Relaxed surfaces of Pt3Ru2 (I4/mmm)

Miller indices refer to the conventional cell with roughly a = 2.7 Å, c = 19.4 Å. A slab's termination, or an adsorbate's site, needn't be the most stable one. Unless it was free, the lattice is the bulk crystal's, which may come from another functional.

A (105) slab (12 Pt and 8 Ru atoms), relaxed in r2SCAN:
20
Lattice="2.7195 0 0 -1.3597 11.9642 0 0 0 21.2574" pbc="T T F"
Pt -0.003 3.361 7.228
Pt 1.357 5.814 7.273
Pt -0.001 8.273 7.305
Ru 1.358 0.911 7.355
Ru 1.359 10.646 7.396
Ru 0 11.316 9.426
Pt -0.001 1.766 9.456
Pt 1.359 4.264 9.532
Pt -0.001 6.737 9.59
Ru 1.359 9.113 9.587
Pt 0.001 0.193 11.667
Pt 1.36 2.665 11.726
Ru 0 9.781 11.67
Pt 0.001 5.163 11.801
Ru 1.36 7.577 11.831
Ru 1.362 6.019 13.902
Ru 0.001 8.247 13.861
Pt 1.363 1.115 13.984
Pt 0.003 3.568 14.03
Pt 1.361 10.62 13.952

A (105) slab with H added as an adsorbate (1 H, 36 Pt and 24 Ru atoms), relaxed in r2SCAN with the first 30 atoms held:
61
Lattice="8.1585 0 0 -1.3597 11.9642 0 0 0 21.2574" pbc="T T F"
Pt -0.003 3.361 5.978
Pt 2.717 3.361 5.978
Pt 5.436 3.361 5.978
Pt 1.357 5.814 6.023
Pt 4.076 5.814 6.023
Pt 6.796 5.814 6.023
Ru 1.358 0.911 6.105
Ru 4.077 0.911 6.105
Ru 6.797 0.911 6.105
Pt -0.001 8.273 6.055
Pt 2.718 8.273 6.055
Pt 5.438 8.273 6.055
Ru 1.359 10.646 6.146
Ru 4.078 10.646 6.146
Ru 6.798 10.646 6.146
Pt -0.001 1.766 8.206
Pt 2.718 1.766 8.206
Pt 5.438 1.766 8.206
Ru 0 11.316 8.176
Ru 2.719 11.316 8.176
Ru 5.439 11.316 8.176
Pt 1.359 4.264 8.282
Pt 4.079 4.264 8.282
Pt 6.798 4.264 8.282
Pt -0.001 6.737 8.34
Pt 2.719 6.737 8.34
Pt 5.438 6.737 8.34
Ru 1.359 9.113 8.337
Ru 4.079 9.113 8.337
Ru 6.798 9.113 8.337
Pt -0.001 0.197 10.414
Pt 2.719 0.197 10.414
Pt 5.438 0.196 10.416
Ru 0 9.779 10.424
Ru 2.72 9.783 10.418
Ru 5.439 9.784 10.417
Pt 1.359 2.669 10.469
Pt 4.08 2.67 10.471
Pt 6.799 2.668 10.469
Pt 0 5.168 10.572
Pt 2.718 5.166 10.55
Pt 5.441 5.167 10.551
Ru 1.359 7.573 10.589
Ru 4.078 7.584 10.571
Ru 6.799 7.573 10.589
Ru 0.002 8.296 12.623
Ru 2.734 8.262 12.61
Ru 5.424 8.265 12.609
Pt 1.363 1.123 12.735
Pt 4.08 1.125 12.735
Pt 6.796 1.12 12.735
Ru 1.412 6.017 12.673
Ru 4.081 6.033 12.652
Ru 6.749 6.019 12.673
Pt 1.362 10.634 12.699
Pt 4.08 10.631 12.705
Pt 6.798 10.632 12.698
Pt 0.001 3.545 12.775
Pt 2.718 3.572 12.777
Pt 5.442 3.575 12.776
H 0.002 6.729 13.695

A (105) slab with H added as an adsorbate (1 H, 36 Pt and 24 Ru atoms), relaxed in r2SCAN with the first 30 atoms held:
61
Lattice="8.1585 0 0 -1.3597 11.9642 0 0 0 21.2574" pbc="T T F"
Pt -0.003 3.361 5.978
Pt 2.717 3.361 5.978
Pt 5.436 3.361 5.978
Pt 1.357 5.814 6.023
Pt 4.076 5.814 6.023
Pt 6.796 5.814 6.023
Ru 1.358 0.911 6.105
Ru 4.077 0.911 6.105
Ru 6.797 0.911 6.105
Pt -0.001 8.273 6.055
Pt 2.718 8.273 6.055
Pt 5.438 8.273 6.055
Ru 1.359 10.646 6.146
Ru 4.078 10.646 6.146
Ru 6.798 10.646 6.146
Pt -0.001 1.766 8.206
Pt 2.718 1.766 8.206
Pt 5.438 1.766 8.206
Ru 0 11.316 8.176
Ru 2.719 11.316 8.176
Ru 5.439 11.316 8.176
Pt 1.359 4.264 8.282
Pt 4.079 4.264 8.282
Pt 6.798 4.264 8.282
Pt -0.001 6.737 8.34
Pt 2.719 6.737 8.34
Pt 5.438 6.737 8.34
Ru 1.359 9.113 8.337
Ru 4.079 9.113 8.337
Ru 6.798 9.113 8.337
Pt 0 0.193 10.416
Pt 2.72 0.194 10.416
Pt 5.438 0.196 10.417
Ru 0 9.779 10.416
Ru 2.72 9.778 10.417
Ru 5.44 9.78 10.416
Pt 1.36 2.671 10.483
Pt 4.072 2.671 10.485
Pt 6.808 2.671 10.485
Pt 0.002 5.157 10.564
Pt 2.718 5.158 10.564
Pt 5.439 5.163 10.553
Ru 1.36 7.571 10.574
Ru 4.077 7.572 10.576
Ru 6.8 7.573 10.576
Ru -0.001 8.248 12.607
Ru 2.722 8.248 12.607
Ru 5.44 8.249 12.607
Pt 1.362 1.084 12.73
Pt 4.082 1.102 12.738
Pt 6.8 1.104 12.738
Ru 1.362 6.049 12.671
Ru 4.093 6.027 12.658
Ru 6.789 6.03 12.658
Pt 1.363 10.613 12.702
Pt 4.081 10.614 12.703
Pt 6.798 10.613 12.703
Pt -0.034 3.539 12.835
Pt 2.758 3.541 12.836
Pt 5.441 3.561 12.78
H 1.361 4.132 13.747

A (105) slab with H added as an adsorbate (1 H, 36 Pt and 24 Ru atoms), relaxed in r2SCAN with the first 30 atoms held:
61
Lattice="8.1585 0 0 -1.3597 11.9642 0 0 0 21.2574" pbc="T T F"
Pt -0.003 3.361 5.978
Pt 2.717 3.361 5.978
Pt 5.436 3.361 5.978
Pt 1.357 5.814 6.023
Pt 4.076 5.814 6.023
Pt 6.796 5.814 6.023
Ru 1.358 0.911 6.105
Ru 4.077 0.911 6.105
Ru 6.797 0.911 6.105
Pt -0.001 8.273 6.055
Pt 2.718 8.273 6.055
Pt 5.438 8.273 6.055
Ru 1.359 10.646 6.146
Ru 4.078 10.646 6.146
Ru 6.798 10.646 6.146
Pt -0.001 1.766 8.206
Pt 2.718 1.766 8.206
Pt 5.438 1.766 8.206
Ru 0 11.316 8.176
Ru 2.719 11.316 8.176
Ru 5.439 11.316 8.176
Pt 1.359 4.264 8.282
Pt 4.079 4.264 8.282
Pt 6.798 4.264 8.282
Pt -0.001 6.737 8.34
Pt 2.719 6.737 8.34
Pt 5.438 6.737 8.34
Ru 1.359 9.113 8.337
Ru 4.079 9.113 8.337
Ru 6.798 9.113 8.337
Pt 0 0.195 10.418
Pt 2.717 0.195 10.419
Pt 5.441 0.194 10.419
Ru 0 9.775 10.418
Ru 2.719 9.775 10.419
Ru 5.442 9.777 10.417
Pt 1.355 2.676 10.495
Pt 4.08 2.663 10.473
Pt 6.807 2.675 10.495
Pt 0.001 5.135 10.561
Pt 2.721 5.159 10.556
Pt 5.439 5.158 10.556
Ru 1.356 7.56 10.581
Ru 4.08 7.571 10.577
Ru 6.802 7.562 10.581
Ru 0.001 8.248 12.61
Ru 2.72 8.246 12.612
Ru 5.441 8.244 12.612
Pt 1.362 1.106 12.738
Pt 4.081 1.113 12.737
Pt 6.801 1.105 12.738
Ru 1.36 6.017 12.657
Ru 4.082 6.019 12.656
Ru 6.802 6.018 12.657
Pt 1.361 10.613 12.701
Pt 4.081 10.613 12.703
Pt 6.8 10.613 12.703
Pt 2.731 3.562 12.788
Pt 5.432 3.561 12.787
Pt 0.002 3.566 12.915
H 0.006 3.58 14.458

A (105) slab with S added as an adsorbate (36 Pt, 24 Ru and 1 S atoms), relaxed in r2SCAN with the first 30 atoms held:
61
Lattice="8.1585 0 0 -1.3597 11.9642 0 0 0 21.2574" pbc="T T F"
Pt -0.003 3.361 5.978
Pt 2.717 3.361 5.978
Pt 5.436 3.361 5.978
Pt 1.357 5.814 6.023
Pt 4.076 5.814 6.023
Pt 6.796 5.814 6.023
Ru 1.358 0.911 6.105
Ru 4.077 0.911 6.105
Ru 6.797 0.911 6.105
Pt -0.001 8.273 6.055
Pt 2.718 8.273 6.055
Pt 5.438 8.273 6.055
Ru 1.359 10.646 6.146
Ru 4.078 10.646 6.146
Ru 6.798 10.646 6.146
Pt -0.001 1.766 8.206
Pt 2.718 1.766 8.206
Pt 5.438 1.766 8.206
Ru 0 11.316 8.176
Ru 2.719 11.316 8.176
Ru 5.439 11.316 8.176
Pt 1.359 4.264 8.282
Pt 4.079 4.264 8.282
Pt 6.798 4.264 8.282
Pt -0.001 6.737 8.34
Pt 2.719 6.737 8.34
Pt 5.438 6.737 8.34
Ru 1.359 9.113 8.337
Ru 4.079 9.113 8.337
Ru 6.798 9.113 8.337
Pt 0 0.204 10.414
Pt 2.72 0.203 10.412
Pt 5.439 0.199 10.414
Ru 0 9.792 10.415
Ru 2.715 9.784 10.42
Ru 5.446 9.785 10.42
Pt 1.36 2.673 10.466
Pt 4.081 2.675 10.469
Pt 6.799 2.675 10.467
Pt 2.716 5.168 10.547
Pt 5.444 5.17 10.547
Pt 0 5.177 10.59
Ru 1.351 7.583 10.587
Ru 4.077 7.584 10.565
Ru 6.808 7.581 10.587
Ru 4.081 6.033 12.644
Ru 2.763 8.282 12.605
Ru 5.397 8.286 12.602
Pt 1.368 1.124 12.738
Pt 4.081 1.13 12.735
Pt 6.793 1.124 12.735
Ru 1.43 6.033 12.737
Ru 6.731 6.036 12.738
Ru 0.004 8.301 12.664
Pt 1.361 10.642 12.691
Pt 4.081 10.644 12.708
Pt 6.8 10.637 12.69
Pt 0.003 3.524 12.768
Pt 2.717 3.579 12.765
Pt 5.446 3.584 12.765
S 0.003 6.772 14.37

A (105) slab with S added as an adsorbate (36 Pt, 24 Ru and 1 S atoms), relaxed in r2SCAN with the first 30 atoms held:
61
Lattice="8.1585 0 0 -1.3597 11.9642 0 0 0 21.2574" pbc="T T F"
Pt -0.003 3.361 5.978
Pt 2.717 3.361 5.978
Pt 5.436 3.361 5.978
Pt 1.357 5.814 6.023
Pt 4.076 5.814 6.023
Pt 6.796 5.814 6.023
Ru 1.358 0.911 6.105
Ru 4.077 0.911 6.105
Ru 6.797 0.911 6.105
Pt -0.001 8.273 6.055
Pt 2.718 8.273 6.055
Pt 5.438 8.273 6.055
Ru 1.359 10.646 6.146
Ru 4.078 10.646 6.146
Ru 6.798 10.646 6.146
Pt -0.001 1.766 8.206
Pt 2.718 1.766 8.206
Pt 5.438 1.766 8.206
Ru 0 11.316 8.176
Ru 2.719 11.316 8.176
Ru 5.439 11.316 8.176
Pt 1.359 4.264 8.282
Pt 4.079 4.264 8.282
Pt 6.798 4.264 8.282
Pt -0.001 6.737 8.34
Pt 2.719 6.737 8.34
Pt 5.438 6.737 8.34
Ru 1.359 9.113 8.337
Ru 4.079 9.113 8.337
Ru 6.798 9.113 8.337
Pt 0 0.197 10.412
Pt 2.718 0.199 10.413
Pt 5.44 0.196 10.415
Ru 0.001 9.771 10.433
Ru 2.72 9.782 10.415
Ru 5.439 9.784 10.414
Pt 1.349 2.677 10.493
Pt 4.081 2.662 10.458
Pt 6.81 2.674 10.495
Pt 0 5.16 10.564
Pt 2.712 5.16 10.553
Pt 5.447 5.159 10.551
Ru 1.349 7.575 10.572
Ru 4.078 7.581 10.566
Ru 6.809 7.574 10.573
Ru 0.001 8.305 12.607
Ru 2.724 8.262 12.605
Ru 5.435 8.264 12.603
Pt 1.36 1.103 12.738
Pt 4.08 1.104 12.735
Pt 6.8 1.103 12.742
Ru 1.486 6.036 12.715
Ru 4.082 6.028 12.653
Ru 6.675 6.037 12.715
Pt 1.367 10.626 12.7
Pt 4.081 10.625 12.703
Pt 6.794 10.626 12.701
Pt 2.743 3.534 12.766
Pt 5.416 3.54 12.766
Pt -0.001 3.51 12.917
S 0.002 5.375 14.283
